Relaxed surfaces of Zr2RuGa3 (P63/mmc)

Miller indices refer to the conventional cell with roughly a = 5.3 Å, c = 8.4 Å. A slab's termination, or an adsorbate's site, needn't be the most stable one. Unless it was free, the lattice is the bulk crystal's, which may come from another functional.

A (0001) slab (6 Ga, 2 Ru and 4 Zr atoms), relaxed in RPBE with the first 6 atoms held:
12
Lattice="5.3217 0 0 -2.6609 4.6088 0 0 0 21.8383" pbc="T T F"
Ga 1.342 0.775 10.09
Ga 3.979 0.775 10.09
Ga 2.661 3.059 10.09
Zr 0 3.073 11.748
Ru 0 0 12.214
Zr 2.661 1.536 12.68
Zr 2.661 1.536 7.579
Ru 0 0 8.018
Zr 0 3.073 8.375
Ga 0 1.542 14.325
Ga -1.325 3.838 14.325
Ga 1.325 3.838 14.325

A (0001) slab (6 Ga, 2 Ru and 4 Zr atoms), relaxed in RPBE with the first 6 atoms held:
12
Lattice="5.3217 0 0 -2.6609 4.6088 0 0 0 21.8383" pbc="T T F"
Zr 2.661 1.536 6.329
Ru 0 0 6.768
Zr 0 3.073 7.125
Ga 1.342 0.775 8.84
Ga 3.979 0.775 8.84
Ga 2.661 3.059 8.84
Zr 0 3.073 10.494
Ru 0 0 10.882
Zr 2.661 1.536 11.853
Ga 0 1.533 13.061
Ga -1.333 3.842 13.061
Ga 1.333 3.842 13.061

A (0001) slab with O added as an adsorbate (6 Ga, 1 O, 2 Ru and 4 Zr atoms), relaxed in RPBE with the first 6 atoms held:
13
Lattice="5.3217 0 0 -2.6609 4.6088 0 0 0 21.8383" pbc="T T F"
Ga 0 1.542 6.263
Ga -1.325 3.838 6.263
Ga 1.325 3.838 6.263
Zr 2.661 1.536 7.908
Ru 0 0 8.374
Zr 0 3.073 8.84
Ga 3.947 0.771 10.444
Ga 1.35 0.795 10.465
Ga 2.678 3.074 10.547
Zr 0.017 3.012 12.21
Ru -0.122 0.223 12.579
Zr 2.736 1.326 13.164
O -0.866 4.235 13.644

A (0001) slab with O added as an adsorbate (6 Ga, 1 O, 2 Ru and 4 Zr atoms), relaxed in RPBE with the first 6 atoms held:
13
Lattice="5.3217 0 0 -2.6609 4.6088 0 0 0 21.8383" pbc="T T F"
Ga 0 1.542 6.263
Ga -1.325 3.838 6.263
Ga 1.325 3.838 6.263
Zr 2.661 1.536 7.908
Ru 0 0 8.374
Zr 0 3.073 8.84
Ga 1.365 0.759 10.451
Ga 3.957 0.759 10.451
Ga 2.661 3.073 10.583
Zr 0 2.97 12.269
Ru 0 0.282 12.544
Zr 2.661 1.299 13.115
O 0 4.128 13.927
